Relaxed surfaces of Lu5S2Se6 (P4332)

Miller indices refer to the conventional cell with roughly a = 11.1 Å. A slab's termination, or an adsorbate's site, needn't be the most stable one. Unless it was free, the lattice is the bulk crystal's, which may come from another functional.

A (210) slab (40 Lu, 16 S and 48 Se atoms), relaxed in RPBE with the first 52 atoms held:
104
Lattice="11.4498 0 0 0 25.6025 0 0 0 24.3738" pbc="T T F"
S 9.864 5.83 10.059
Lu 4.294 25.006 10.137
Se 1.362 12.175 10.223
Se 4.326 18.609 10.206
Se 7.188 24.902 10.219
Lu 7.253 5.674 10.31
Se 4.363 5.804 10.282
Lu 9.922 12.075 10.31
S 7.311 12.369 10.336
Lu 7.156 18.562 10.267
Se 9.986 18.563 10.344
Lu 1.431 18.692 10.31
Se 1.399 25.039 10.265
Lu 10.019 24.962 10.267
S 10.174 9.67 11.339
Lu 4.39 3.157 11.46
Se 4.224 9.557 11.533
Se 1.398 16.049 11.487
Se 7.189 15.999 11.47
Lu 10.019 16.002 11.547
Lu 7.156 22.402 11.547
Se 4.327 22.479 11.545
Se 1.501 3.185 11.59
S 7.001 3.408 11.616
Lu 1.335 9.644 11.633
Se 9.986 22.462 11.595
Lu 7.059 13.398 12.741
Lu 1.431 0.64 12.827
Se 4.261 0.58 12.779
Se 10.051 0.563 12.829
Lu 4.294 7.041 12.827
Se 9.949 13.485 12.841
S 1.276 19.634 12.758
Se 7.226 19.857 12.783
Se 1.464 7.043 12.904
Se 7.123 6.993 12.887
Lu 10.115 19.885 12.913
S 4.449 13.372 13.035
Se 4.261 4.479 14.03
S 1.586 10.673 14.038
Lu 7.156 4.351 14.064
Lu 1.431 4.48 14.107
Lu 4.197 10.968 14.064
Se 10.088 17.238 14.092
Lu 1.528 17.368 14.064
Se 7.124 23.605 14.109
Lu 4.294 23.682 14.107
Se 10.051 4.433 14.168
Se 7.087 10.867 14.151
Lu 10.019 23.639 14.237
Se 1.463 23.743 14.155
S 4.139 17.212 14.315
Se 3.879 10.095 7.089
S 0.782 3.699 7.322
Se 7.314 5.385 7.434
Se 9.567 25.245 7.418
Se 10.152 10.638 7.659
Se 1.626 17.115 7.736
Se 7.015 17.191 7.77
S 4.547 23.632 7.836
Lu 7.069 23.592 7.941
Lu 1.421 10.567 7.983
Lu 4.31 16.946 8.046
Lu 9.937 4.245 8.087
Se 7.232 7.712 8.189
Se 4.325 14.381 8.677
Se 9.228 1.619 8.833
S 1.663 20.846 8.9
Se 7.117 21.121 8.94
Se 10.083 14.632 9.007
S 4.131 1.847 9.129
Lu 1.584 2.077 9.111
Lu 4.222 8.356 9.06
Lu 7.155 14.691 9.101
Lu 4.067 21.241 9.133
Se 1.393 8.108 9.156
Lu 10.04 8.372 9.198
Lu 1.524 14.8 9.153
Lu 9.792 1.801 15.241
Lu 7.249 8.242 15.221
Lu 4.315 14.67 15.176
Se 7.118 14.934 15.218
S 9.856 21.195 15.244
Lu 1.43 8.351 15.273
Lu 9.946 14.686 15.314
Lu 7.309 20.965 15.263
Se 1.392 1.921 15.434
Se 4.358 8.41 15.367
S 7.388 2.197 15.474
Se 3.503 21.423 15.541
Se 10.049 8.661 15.697
Se 1.507 15.33 16.185
Lu 10.035 6.097 16.327
Lu 4.212 18.797 16.286
Lu 7.145 12.475 16.391
Lu 1.344 25.053 16.432
S 10.272 25.013 16.538
Se 1.29 5.851 16.604
Se 7.351 5.928 16.638
Se 4.427 12.404 16.714
Se 1.589 17.658 16.94
Se 3.842 23.4 16.956
S 6.506 19.344 17.052
Se 9.604 12.947 17.284

A (210) slab with H added as an adsorbate (1 H, 40 Lu, 16 S and 48 Se atoms), relaxed in RPBE with the first 64 atoms held:
105
Lattice="11.4498 0 0 0 25.6025 0 0 0 24.3738" pbc="T T F"
Se 3.879 10.095 5.839
S 0.782 3.699 6.072
Se 7.314 5.385 6.184
Se 9.567 25.245 6.168
Se 10.152 10.638 6.409
Se 1.626 17.115 6.486
Se 7.015 17.191 6.52
S 4.547 23.632 6.586
Lu 1.421 10.567 6.733
Lu 7.069 23.592 6.691
Lu 9.937 4.245 6.837
Lu 4.31 16.946 6.796
Se 7.232 7.712 6.939
Se 4.325 14.381 7.427
Se 9.228 1.619 7.583
S 1.663 20.846 7.65
Se 7.117 21.121 7.69
Lu 4.222 8.356 7.81
Se 10.083 14.632 7.757
S 4.131 1.847 7.879
Lu 1.584 2.077 7.861
Se 1.393 8.108 7.906
Lu 10.04 8.372 7.948
Lu 7.155 14.691 7.851
Lu 1.524 14.8 7.903
Lu 4.067 21.241 7.883
S 9.864 5.83 8.809
Lu 4.294 25.006 8.887
Se 4.363 5.804 9.032
Se 1.362 12.175 8.973
Se 4.326 18.609 8.956
Lu 7.156 18.562 9.017
Se 7.188 24.902 8.969
Se 1.399 25.039 9.015
Lu 10.019 24.962 9.017
Lu 7.253 5.674 9.06
Lu 9.922 12.075 9.06
S 7.311 12.369 9.086
Se 9.986 18.563 9.094
Lu 1.431 18.692 9.06
S 10.174 9.67 10.089
Lu 4.39 3.157 10.21
Se 1.398 16.049 10.237
Se 7.189 15.999 10.22
Se 1.501 3.185 10.34
Se 4.224 9.557 10.283
Lu 10.019 16.002 10.297
Lu 7.156 22.402 10.297
Se 4.327 22.479 10.295
Se 9.986 22.462 10.345
S 7.001 3.408 10.366
Lu 1.335 9.644 10.383
Se 4.261 0.58 11.529
Lu 7.059 13.398 11.491
S 1.276 19.634 11.508
Se 7.226 19.857 11.533
Lu 1.431 0.64 11.577
Se 10.051 0.563 11.579
Lu 4.294 7.041 11.577
Se 7.123 6.993 11.637
Se 9.949 13.485 11.591
Se 1.464 7.043 11.654
Lu 10.115 19.885 11.663
S 4.449 13.372 11.785
Lu 1.529 17.373 12.711
Se 4.254 4.461 12.788
S 1.605 10.658 12.83
Se 1.396 23.704 12.795
Lu 7.103 4.402 12.881
S 4.194 17.192 12.936
Se 10.135 17.228 12.875
Se 7.102 23.547 12.928
Se 10.03 4.334 12.96
Lu 1.448 4.551 12.958
Lu 4.221 11.035 13.043
Lu 9.93 23.531 13.039
Lu 4.302 23.726 13.004
Se 7.147 10.958 13.094
Lu 4.323 14.747 13.884
Lu 9.925 1.661 13.985
Lu 7.243 8.277 13.967
Lu 1.428 8.36 14.029
Se 7.148 14.975 13.956
S 9.785 21.132 14.001
Se 4.373 8.39 14.15
Lu 9.998 14.707 14.06
Lu 7.138 20.854 14.075
Se 4.247 21.221 14.084
Se 1.311 1.973 14.164
S 7.272 2.065 14.339
Se 10.036 8.635 14.428
Se 1.533 15.3 14.841
Lu 4.277 18.717 14.963
Lu 10.03 6.077 15.063
Lu 1.396 25.043 15.113
Lu 7.157 12.619 15.265
S 10.233 25.013 15.295
Se 1.277 5.885 15.418
Se 7.332 5.894 15.379
H 7.328 2.746 15.511
Se 4.418 12.487 15.529
Se 1.609 17.616 15.601
Se 3.944 24.461 15.65
S 6.625 18.978 15.751
Se 9.641 13.025 16.111

A (210) slab with OH added as an adsorbate (1 H, 40 Lu, 1 O, 16 S and 48 Se atoms), relaxed in RPBE with the first 64 atoms held:
106
Lattice="11.4498 0 0 0 25.6025 0 0 0 24.3738" pbc="T T F"
Se 3.879 10.095 5.839
S 0.782 3.699 6.072
Se 7.314 5.385 6.184
Se 9.567 25.245 6.168
Se 10.152 10.638 6.409
Se 1.626 17.115 6.486
Se 7.015 17.191 6.52
S 4.547 23.632 6.586
Lu 1.421 10.567 6.733
Lu 7.069 23.592 6.691
Lu 9.937 4.245 6.837
Lu 4.31 16.946 6.796
Se 7.232 7.712 6.939
Se 4.325 14.381 7.427
Se 9.228 1.619 7.583
S 1.663 20.846 7.65
Se 7.117 21.121 7.69
Lu 4.222 8.356 7.81
Se 10.083 14.632 7.757
S 4.131 1.847 7.879
Lu 1.584 2.077 7.861
Se 1.393 8.108 7.906
Lu 10.04 8.372 7.948
Lu 7.155 14.691 7.851
Lu 1.524 14.8 7.903
Lu 4.067 21.241 7.883
S 9.864 5.83 8.809
Lu 4.294 25.006 8.887
Se 4.363 5.804 9.032
Se 1.362 12.175 8.973
Se 4.326 18.609 8.956
Lu 7.156 18.562 9.017
Se 7.188 24.902 8.969
Se 1.399 25.039 9.015
Lu 10.019 24.962 9.017
Lu 7.253 5.674 9.06
Lu 9.922 12.075 9.06
S 7.311 12.369 9.086
Se 9.986 18.563 9.094
Lu 1.431 18.692 9.06
S 10.174 9.67 10.089
Lu 4.39 3.157 10.21
Se 1.398 16.049 10.237
Se 7.189 15.999 10.22
Se 1.501 3.185 10.34
Se 4.224 9.557 10.283
Lu 10.019 16.002 10.297
Lu 7.156 22.402 10.297
Se 4.327 22.479 10.295
Se 9.986 22.462 10.345
S 7.001 3.408 10.366
Lu 1.335 9.644 10.383
Se 4.261 0.58 11.529
Lu 7.059 13.398 11.491
S 1.276 19.634 11.508
Se 7.226 19.857 11.533
Lu 1.431 0.64 11.577
Se 10.051 0.563 11.579
Lu 4.294 7.041 11.577
Se 7.123 6.993 11.637
Se 9.949 13.485 11.591
Se 1.464 7.043 11.654
Lu 10.115 19.885 11.663
S 4.449 13.372 11.785
Lu 1.473 17.356 12.696
Se 4.25 4.454 12.772
S 1.605 10.667 12.818
Se 1.442 23.661 12.808
Se 7.112 23.662 12.826
Se 10.087 4.371 12.923
Se 10.074 17.242 12.853
Lu 4.319 23.759 12.856
Lu 7.135 4.298 12.977
Lu 1.466 4.561 12.988
Se 7.166 10.931 13.024
Lu 4.227 11.039 12.997
S 4.107 17.191 12.951
Lu 9.978 23.596 12.998
Se 7.186 14.917 13.939
Lu 9.83 1.736 14.012
Lu 7.248 8.254 13.953
Lu 1.434 8.364 14.028
Lu 4.331 14.741 14.035
Lu 9.983 14.689 14.045
Lu 7.151 21.117 13.987
S 9.745 21.178 14.005
Se 4.371 8.396 14.133
Se 1.357 1.942 14.164
S 7.417 2.19 14.385
Se 10.05 8.642 14.434
Se 1.369 15.286 14.821
Lu 10.035 6.071 15.057
Lu 1.388 25.052 15.099
Lu 7.181 12.527 15.213
Lu 4.124 17.972 15.332
Se 4.566 22.025 15.287
S 10.277 24.98 15.276
Se 1.291 5.898 15.433
Se 7.351 5.932 15.412
Se 4.462 12.381 15.546
Se 4.099 24.519 15.532
Se 1.312 17.607 15.576
S 5.987 19.669 15.759
O 4.617 16.03 15.932
Se 9.642 13.001 16.122
H 4.805 15.59 16.771

A (210) slab with OH added as an adsorbate (1 H, 40 Lu, 1 O, 16 S and 48 Se atoms), relaxed in RPBE with the first 64 atoms held:
106
Lattice="11.4498 0 0 0 25.6025 0 0 0 24.3738" pbc="T T F"
Se 3.879 10.095 5.839
S 0.782 3.699 6.072
Se 7.314 5.385 6.184
Se 9.567 25.245 6.168
Se 10.152 10.638 6.409
Se 1.626 17.115 6.486
Se 7.015 17.191 6.52
S 4.547 23.632 6.586
Lu 1.421 10.567 6.733
Lu 7.069 23.592 6.691
Lu 9.937 4.245 6.837
Lu 4.31 16.946 6.796
Se 7.232 7.712 6.939
Se 4.325 14.381 7.427
Se 9.228 1.619 7.583
S 1.663 20.846 7.65
Se 7.117 21.121 7.69
Lu 4.222 8.356 7.81
Se 10.083 14.632 7.757
S 4.131 1.847 7.879
Lu 1.584 2.077 7.861
Se 1.393 8.108 7.906
Lu 10.04 8.372 7.948
Lu 7.155 14.691 7.851
Lu 1.524 14.8 7.903
Lu 4.067 21.241 7.883
S 9.864 5.83 8.809
Lu 4.294 25.006 8.887
Se 4.363 5.804 9.032
Se 1.362 12.175 8.973
Se 4.326 18.609 8.956
Lu 7.156 18.562 9.017
Se 7.188 24.902 8.969
Se 1.399 25.039 9.015
Lu 10.019 24.962 9.017
Lu 7.253 5.674 9.06
Lu 9.922 12.075 9.06
S 7.311 12.369 9.086
Se 9.986 18.563 9.094
Lu 1.431 18.692 9.06
S 10.174 9.67 10.089
Lu 4.39 3.157 10.21
Se 1.398 16.049 10.237
Se 7.189 15.999 10.22
Se 1.501 3.185 10.34
Se 4.224 9.557 10.283
Lu 10.019 16.002 10.297
Lu 7.156 22.402 10.297
Se 4.327 22.479 10.295
Se 9.986 22.462 10.345
S 7.001 3.408 10.366
Lu 1.335 9.644 10.383
Se 4.261 0.58 11.529
Lu 7.059 13.398 11.491
S 1.276 19.634 11.508
Se 7.226 19.857 11.533
Lu 1.431 0.64 11.577
Se 10.051 0.563 11.579
Lu 4.294 7.041 11.577
Se 7.123 6.993 11.637
Se 9.949 13.485 11.591
Se 1.464 7.043 11.654
Lu 10.115 19.885 11.663
S 4.449 13.372 11.785
Lu 1.518 17.359 12.716
Se 4.226 4.468 12.766
S 1.603 10.677 12.818
Se 7.104 23.635 12.797
Lu 4.331 23.682 12.775
Se 10.033 4.441 12.893
Se 10.135 17.228 12.879
Lu 7.096 4.344 12.958
Lu 1.425 4.545 12.998
Lu 4.215 11.006 13.017
S 4.192 17.169 12.954
Lu 9.944 23.597 13.024
Se 7.151 10.969 13.066
Se 1.502 23.812 13.091
Se 3.997 21.005 13.688
Lu 4.319 14.706 13.895
Lu 9.744 1.787 13.962
Lu 7.248 8.269 13.951
Lu 1.409 8.361 14.023
Se 7.142 14.961 13.971
S 9.722 21.176 13.978
Se 4.366 8.405 14.144
Lu 9.983 14.701 14.055
Lu 7.076 20.984 14.1
Se 1.246 2.015 14.162
S 7.317 2.25 14.38
Se 10.032 8.66 14.429
Se 1.518 15.262 14.817
Lu 4.275 18.624 15.003
Lu 10.012 6.084 15.061
Lu 7.151 12.581 15.255
S 9.968 25.077 15.253
Se 1.265 5.927 15.435
Se 7.325 5.957 15.42
Se 4.79 22.527 15.38
Lu 1.071 25.215 15.433
Se 4.422 12.466 15.53
Se 1.603 17.562 15.62
S 6.607 19.034 15.703
Se 9.634 13.029 16.122
O 1.955 24.89 17.174
H 2.334 24.704 18.038

A (210) slab (40 Lu, 16 S and 48 Se atoms), relaxed in RPBE with the first 64 atoms held:
104
Lattice="11.4498 0 0 0 25.6025 0 0 0 24.3738" pbc="T T F"
Se 3.879 10.095 5.839
S 0.782 3.699 6.072
Se 7.314 5.385 6.184
Se 9.567 25.245 6.168
Se 10.152 10.638 6.409
Se 1.626 17.115 6.486
Se 7.015 17.191 6.52
S 4.547 23.632 6.586
Lu 1.421 10.567 6.733
Lu 7.069 23.592 6.691
Lu 9.937 4.245 6.837
Lu 4.31 16.946 6.796
Se 7.232 7.712 6.939
Se 4.325 14.381 7.427
Se 9.228 1.619 7.583
S 1.663 20.846 7.65
Se 7.117 21.121 7.69
Lu 4.222 8.356 7.81
Se 10.083 14.632 7.757
S 4.131 1.847 7.879
Lu 1.584 2.077 7.861
Se 1.393 8.108 7.906
Lu 10.04 8.372 7.948
Lu 7.155 14.691 7.851
Lu 1.524 14.8 7.903
Lu 4.067 21.241 7.883
S 9.864 5.83 8.809
Lu 4.294 25.006 8.887
Se 4.363 5.804 9.032
Se 1.362 12.175 8.973
Se 4.326 18.609 8.956
Lu 7.156 18.562 9.017
Se 7.188 24.902 8.969
Se 1.399 25.039 9.015
Lu 10.019 24.962 9.017
Lu 7.253 5.674 9.06
Lu 9.922 12.075 9.06
S 7.311 12.369 9.086
Se 9.986 18.563 9.094
Lu 1.431 18.692 9.06
S 10.174 9.67 10.089
Lu 4.39 3.157 10.21
Se 1.398 16.049 10.237
Se 7.189 15.999 10.22
Se 1.501 3.185 10.34
Se 4.224 9.557 10.283
Lu 10.019 16.002 10.297
Lu 7.156 22.402 10.297
Se 4.327 22.479 10.295
Se 9.986 22.462 10.345
S 7.001 3.408 10.366
Lu 1.335 9.644 10.383
Se 4.261 0.58 11.529
Lu 7.059 13.398 11.491
S 1.276 19.634 11.508
Se 7.226 19.857 11.533
Lu 1.431 0.64 11.577
Se 10.051 0.563 11.579
Lu 4.294 7.041 11.577
Se 7.123 6.993 11.637
Se 9.949 13.485 11.591
Se 1.464 7.043 11.654
Lu 10.115 19.885 11.663
S 4.449 13.372 11.785
Lu 1.402 17.306 12.652
Se 4.248 4.453 12.772
S 1.595 10.674 12.823
Se 1.44 23.644 12.767
Lu 4.311 23.795 12.834
Se 10.089 4.363 12.935
Se 10.051 17.248 12.87
S 4.077 17.268 12.853
Se 7.097 23.588 12.877
Lu 7.135 4.284 12.997
Lu 1.467 4.56 12.998
Lu 4.202 11.027 13.032
Lu 9.981 23.606 12.987
Se 7.137 11.004 13.125
Lu 7.262 8.266 13.948
Lu 4.32 14.798 13.852
Lu 9.815 1.737 14.02
Lu 1.422 8.362 14.027
Se 7.113 15.022 13.952
Lu 7.25 21.029 13.998
S 9.823 21.164 14.005
Se 4.372 8.417 14.149
Lu 9.935 14.701 14.064
Se 1.369 1.922 14.163
S 7.407 2.153 14.348
Se 10.056 8.645 14.42
Lu 3.811 19.078 14.553
Se 1.506 15.418 14.893
Lu 10.03 6.077 15.059
Lu 1.373 25.023 15.078
Lu 7.097 12.653 15.286
S 10.269 24.954 15.267
Se 1.29 5.901 15.437
Se 7.348 5.954 15.408
Se 4.768 21.698 15.384
Se 4.352 12.578 15.509
Se 1.483 17.778 15.528
S 6.092 19.276 15.549
Se 3.98 24.222 15.551
Se 9.577 13.09 16.133

A (210) slab with H added as an adsorbate (1 H, 40 Lu, 16 S and 48 Se atoms), relaxed in RPBE with the first 64 atoms held:
105
Lattice="11.4498 0 0 0 25.6025 0 0 0 24.3738" pbc="T T F"
Se 3.879 10.095 5.839
S 0.782 3.699 6.072
Se 7.314 5.385 6.184
Se 9.567 25.245 6.168
Se 10.152 10.638 6.409
Se 1.626 17.115 6.486
Se 7.015 17.191 6.52
S 4.547 23.632 6.586
Lu 1.421 10.567 6.733
Lu 7.069 23.592 6.691
Lu 9.937 4.245 6.837
Lu 4.31 16.946 6.796
Se 7.232 7.712 6.939
Se 4.325 14.381 7.427
Se 9.228 1.619 7.583
S 1.663 20.846 7.65
Se 7.117 21.121 7.69
Lu 4.222 8.356 7.81
Se 10.083 14.632 7.757
S 4.131 1.847 7.879
Lu 1.584 2.077 7.861
Se 1.393 8.108 7.906
Lu 10.04 8.372 7.948
Lu 7.155 14.691 7.851
Lu 1.524 14.8 7.903
Lu 4.067 21.241 7.883
S 9.864 5.83 8.809
Lu 4.294 25.006 8.887
Se 4.363 5.804 9.032
Se 1.362 12.175 8.973
Se 4.326 18.609 8.956
Lu 7.156 18.562 9.017
Se 7.188 24.902 8.969
Se 1.399 25.039 9.015
Lu 10.019 24.962 9.017
Lu 7.253 5.674 9.06
Lu 9.922 12.075 9.06
S 7.311 12.369 9.086
Se 9.986 18.563 9.094
Lu 1.431 18.692 9.06
S 10.174 9.67 10.089
Lu 4.39 3.157 10.21
Se 1.398 16.049 10.237
Se 7.189 15.999 10.22
Se 1.501 3.185 10.34
Se 4.224 9.557 10.283
Lu 10.019 16.002 10.297
Lu 7.156 22.402 10.297
Se 4.327 22.479 10.295
Se 9.986 22.462 10.345
S 7.001 3.408 10.366
Lu 1.335 9.644 10.383
Se 4.261 0.58 11.529
Lu 7.059 13.398 11.491
S 1.276 19.634 11.508
Se 7.226 19.857 11.533
Lu 1.431 0.64 11.577
Se 10.051 0.563 11.579
Lu 4.294 7.041 11.577
Se 7.123 6.993 11.637
Se 9.949 13.485 11.591
Se 1.464 7.043 11.654
Lu 10.115 19.885 11.663
S 4.449 13.372 11.785
Lu 1.507 17.365 12.68
Se 4.242 4.469 12.773
S 1.605 10.674 12.821
Se 1.408 23.695 12.831
Se 10.063 4.393 12.91
S 4.198 17.208 12.93
Se 10.129 17.229 12.893
Se 7.098 23.568 12.915
Lu 7.12 4.308 12.973
Lu 1.45 4.555 12.975
Lu 4.216 11.002 13.016
Lu 9.968 23.601 13.028
Lu 4.271 23.77 13.028
Se 7.155 10.986 13.086
Lu 7.261 8.261 13.95
Lu 4.323 14.722 13.884
Lu 9.806 1.741 14.003
Lu 1.415 8.356 14.028
Se 7.141 14.987 13.971
Lu 7.179 20.987 13.974
S 9.776 21.145 14
Se 1.303 1.989 14.149
Se 4.373 8.411 14.148
Lu 9.994 14.685 14.057
S 7.395 2.222 14.41
Se 10.047 8.646 14.429
Se 4.365 21.295 14.369
Se 1.548 15.355 14.875
Lu 4.186 18.728 14.902
Lu 10.025 6.068 15.055
Lu 1.36 25.112 15.128
Lu 7.15 12.602 15.27
H 7.297 17.873 15.302
S 10.217 25.009 15.279
Se 1.281 5.908 15.428
Se 7.338 5.951 15.412
Se 4.413 12.504 15.529
Se 1.596 17.695 15.577
Se 3.95 24.635 15.629
S 6.671 18.945 15.85
Se 9.622 13.069 16.136

A (210) slab with H added as an adsorbate (1 H, 40 Lu, 16 S and 48 Se atoms), relaxed in RPBE with the first 64 atoms held:
105
Lattice="11.4498 0 0 0 25.6025 0 0 0 24.3738" pbc="T T F"
Se 3.879 10.095 5.839
S 0.782 3.699 6.072
Se 7.314 5.385 6.184
Se 9.567 25.245 6.168
Se 10.152 10.638 6.409
Se 1.626 17.115 6.486
Se 7.015 17.191 6.52
S 4.547 23.632 6.586
Lu 1.421 10.567 6.733
Lu 7.069 23.592 6.691
Lu 9.937 4.245 6.837
Lu 4.31 16.946 6.796
Se 7.232 7.712 6.939
Se 4.325 14.381 7.427
Se 9.228 1.619 7.583
S 1.663 20.846 7.65
Se 7.117 21.121 7.69
Lu 4.222 8.356 7.81
Se 10.083 14.632 7.757
S 4.131 1.847 7.879
Lu 1.584 2.077 7.861
Se 1.393 8.108 7.906
Lu 10.04 8.372 7.948
Lu 7.155 14.691 7.851
Lu 1.524 14.8 7.903
Lu 4.067 21.241 7.883
S 9.864 5.83 8.809
Lu 4.294 25.006 8.887
Se 4.363 5.804 9.032
Se 1.362 12.175 8.973
Se 4.326 18.609 8.956
Lu 7.156 18.562 9.017
Se 7.188 24.902 8.969
Se 1.399 25.039 9.015
Lu 10.019 24.962 9.017
Lu 7.253 5.674 9.06
Lu 9.922 12.075 9.06
S 7.311 12.369 9.086
Se 9.986 18.563 9.094
Lu 1.431 18.692 9.06
S 10.174 9.67 10.089
Lu 4.39 3.157 10.21
Se 1.398 16.049 10.237
Se 7.189 15.999 10.22
Se 1.501 3.185 10.34
Se 4.224 9.557 10.283
Lu 10.019 16.002 10.297
Lu 7.156 22.402 10.297
Se 4.327 22.479 10.295
Se 9.986 22.462 10.345
S 7.001 3.408 10.366
Lu 1.335 9.644 10.383
Se 4.261 0.58 11.529
Lu 7.059 13.398 11.491
S 1.276 19.634 11.508
Se 7.226 19.857 11.533
Lu 1.431 0.64 11.577
Se 10.051 0.563 11.579
Lu 4.294 7.041 11.577
Se 7.123 6.993 11.637
Se 9.949 13.485 11.591
Se 1.464 7.043 11.654
Lu 10.115 19.885 11.663
S 4.449 13.372 11.785
Lu 1.526 17.371 12.711
Se 4.236 4.466 12.774
S 1.602 10.669 12.822
Se 10.057 4.388 12.915
S 4.184 17.186 12.893
Se 10.13 17.229 12.874
Se 7.094 23.559 12.915
Se 1.42 23.712 12.87
Lu 4.321 23.687 12.918
Lu 7.115 4.315 12.969
Lu 1.444 4.565 12.966
Lu 4.215 11.024 13.035
Lu 9.922 23.571 13.029
Se 7.149 10.973 13.084
Lu 4.321 14.752 13.878
Lu 9.783 1.742 13.993
Lu 7.251 8.265 13.951
Lu 1.419 8.36 14.029
Se 7.15 14.972 13.96
S 9.782 21.152 13.988
Se 4.368 8.406 14.146
Lu 9.991 14.712 14.052
Lu 7.143 20.869 14.073
Se 1.296 1.993 14.154
Se 4.29 21.326 14.281
S 7.366 2.211 14.39
Se 10.044 8.646 14.428
Se 1.535 15.311 14.843
Lu 4.282 18.744 14.897
Lu 10.021 6.072 15.056
Lu 1.302 25.136 15.122
Lu 7.143 12.605 15.259
S 10.201 25.019 15.294
Se 1.277 5.902 15.425
Se 7.336 5.947 15.414
H 4.245 0.54 15.509
Se 4.415 12.498 15.526
Se 1.632 17.632 15.59
S 6.655 18.899 15.652
Se 4.02 24.688 15.722
Se 9.631 13.045 16.126

A (210) slab (40 Lu, 16 S and 48 Se atoms), relaxed in RPBE with the first 64 atoms held:
104
Lattice="11.4498 0 0 0 25.6025 0 0 0 24.3738" pbc="T T F"
Se 3.879 10.095 5.839
S 0.782 3.699 6.072
Se 7.314 5.385 6.184
Se 9.567 25.245 6.168
Se 10.152 10.638 6.409
Se 1.626 17.115 6.486
Se 7.015 17.191 6.52
S 4.547 23.632 6.586
Lu 1.421 10.567 6.733
Lu 7.069 23.592 6.691
Lu 9.937 4.245 6.837
Lu 4.31 16.946 6.796
Se 7.232 7.712 6.939
Se 4.325 14.381 7.427
Se 9.228 1.619 7.583
S 1.663 20.846 7.65
Se 7.117 21.121 7.69
Lu 4.222 8.356 7.81
Se 10.083 14.632 7.757
S 4.131 1.847 7.879
Lu 1.584 2.077 7.861
Se 1.393 8.108 7.906
Lu 10.04 8.372 7.948
Lu 7.155 14.691 7.851
Lu 1.524 14.8 7.903
Lu 4.067 21.241 7.883
S 9.864 5.83 8.809
Lu 4.294 25.006 8.887
Se 4.363 5.804 9.032
Se 1.362 12.175 8.973
Se 4.326 18.609 8.956
Lu 7.156 18.562 9.017
Se 7.188 24.902 8.969
Se 1.399 25.039 9.015
Lu 10.019 24.962 9.017
Lu 7.253 5.674 9.06
Lu 9.922 12.075 9.06
S 7.311 12.369 9.086
Se 9.986 18.563 9.094
Lu 1.431 18.692 9.06
S 10.174 9.67 10.089
Lu 4.39 3.157 10.21
Se 1.398 16.049 10.237
Se 7.189 15.999 10.22
Se 1.501 3.185 10.34
Se 4.224 9.557 10.283
Lu 10.019 16.002 10.297
Lu 7.156 22.402 10.297
Se 4.327 22.479 10.295
Se 9.986 22.462 10.345
S 7.001 3.408 10.366
Lu 1.335 9.644 10.383
Se 4.261 0.58 11.529
Lu 7.059 13.398 11.491
S 1.276 19.634 11.508
Se 7.226 19.857 11.533
Lu 1.431 0.64 11.577
Se 10.051 0.563 11.579
Lu 4.294 7.041 11.577
Se 7.123 6.993 11.637
Se 9.949 13.485 11.591
Se 1.464 7.043 11.654
Lu 10.115 19.885 11.663
S 4.449 13.372 11.785
Lu 1.515 17.364 12.712
Se 1.336 23.719 12.707
Lu 4.237 23.704 12.743
Se 4.253 4.444 12.776
S 1.606 10.668 12.826
Se 10.101 4.351 12.94
Se 10.124 17.251 12.877
Lu 7.137 4.282 12.994
Lu 1.477 4.551 13.003
Lu 4.217 11.024 13.036
S 4.19 17.318 13.047
Se 6.999 23.464 13.006
Lu 9.902 23.606 12.984
Se 7.149 10.986 13.099
Lu 7.265 8.266 13.948
Lu 4.34 14.772 13.871
Se 7.144 15.003 13.95
Lu 9.818 1.739 14.017
Lu 1.43 8.362 14.028
S 9.843 21.16 13.999
Se 4.376 8.406 14.149
Lu 9.983 14.703 14.063
Lu 7.299 20.867 14.051
Se 1.396 1.874 14.205
Se 3.353 21.422 14.202
S 7.409 2.14 14.343
Se 10.062 8.64 14.427
Se 1.531 15.332 14.846
Lu 4.124 18.853 15.046
Lu 10.037 6.075 15.062
Lu 1.306 24.949 15.068
Lu 7.144 12.633 15.268
S 10.235 24.942 15.275
Se 1.296 5.891 15.438
Se 7.356 5.943 15.404
Se 4.402 12.546 15.518
Se 1.533 17.647 15.619
Se 3.746 23.391 15.605
S 6.4 19.368 15.891
Se 9.614 13.076 16.126
